Relaxed structures: Fm-3m Ac(100) on P63/mmc Ru(10-10)

3 cells of Ac(100) on 4 of Ru(10-10), with [001] along [1-210]; the film is strained by +0.6% and −4.6% in the plane and +3.9% along its normal. The learned potential PET-MAD placed the film on the substrate, for up to three pairs of terminations. DFT then relaxed up to 6 Å on each side of the interface, with the rest of the substrate held and the rest of the film rigid, and the same atoms of each slab alone.

The interface (Ac15Ru40), relaxed in r2SCAN+rVV10:
55
Lattice="-5.3983 0 0 -2.6992 -8.5338 0 0 0 38.4" pbc="T T F"
Ru -5.397 -5.338 7.573
Ru -2.698 -5.338 7.573
Ru -5.397 -1.071 7.573
Ru -2.698 -1.071 7.573
Ru -6.746 -7.471 8.235
Ru -4.047 -7.471 8.235
Ru -4.047 -3.204 8.235
Ru -1.348 -3.204 8.235
Ru -6.749 -5.335 9.758
Ru -4.05 -5.335 9.758
Ru -4.05 -1.068 9.758
Ru -1.35 -1.068 9.758
Ru -5.399 -7.469 10.528
Ru -2.699 -7.469 10.528
Ru -5.399 -3.202 10.528
Ru -2.699 -3.202 10.528
Ru -5.399 -5.334 12.112
Ru -2.7 -5.334 12.112
Ru -5.399 -1.067 12.112
Ru -2.7 -1.067 12.112
Ru -6.748 -7.473 12.875
Ru -4.05 -7.471 12.876
Ru -4.05 -3.204 12.87
Ru -1.35 -3.204 12.876
Ru -6.742 -5.345 14.461
Ru -4.062 -5.343 14.459
Ru -4.04 -1.079 14.463
Ru -1.359 -1.075 14.463
Ru -5.4 -7.478 15.223
Ru -2.7 -7.477 15.174
Ru -5.397 -3.211 15.186
Ru -2.704 -3.212 15.182
Ru -2.713 -5.364 16.698
Ru -5.395 -1.059 16.692
Ru -5.395 -5.341 16.792
Ru -2.707 -1.097 16.783
Ru -6.775 -7.479 17.512
Ru -4.032 -7.492 17.516
Ru -4.049 -3.215 17.49
Ru -1.353 -3.227 17.476
Ac -5.459 -1.658 19.548
Ac -2.714 -4.951 19.555
Ac -5.437 -7.581 19.92
Ac -2.755 -2.04 22.845
Ac -2.755 -7.746 22.926
Ac -5.452 -4.904 22.916
Ac -5.454 -7.747 25.659
Ac -2.755 -4.903 25.659
Ac -5.454 -2.058 25.659
Ac -2.764 -7.736 28.39
Ac -5.463 -4.891 28.39
Ac -2.764 -2.047 28.39
Ac -5.469 -7.729 31.037
Ac -2.77 -4.884 31.037
Ac -5.469 -2.039 31.037

The strained slab of Fm-3m Ac(100) alone (Ac15), relaxed in r2SCAN+rVV10:
15
Lattice="-5.3983 0 0 -2.6992 -8.5338 0 0 0 24" pbc="T T F"
Ac -5.469 -8.185 6.453
Ac -2.77 -5.34 6.453
Ac -5.469 -2.495 6.454
Ac -2.771 -8.184 9.168
Ac -5.47 -5.339 9.168
Ac -2.77 -2.494 9.168
Ac -5.467 -8.187 11.982
Ac -2.768 -5.342 11.982
Ac -5.467 -2.497 11.982
Ac -2.777 -8.175 14.713
Ac -5.476 -5.331 14.713
Ac -2.777 -2.486 14.713
Ac -5.482 -8.168 17.36
Ac -2.782 -5.324 17.36
Ac -5.482 -2.479 17.36
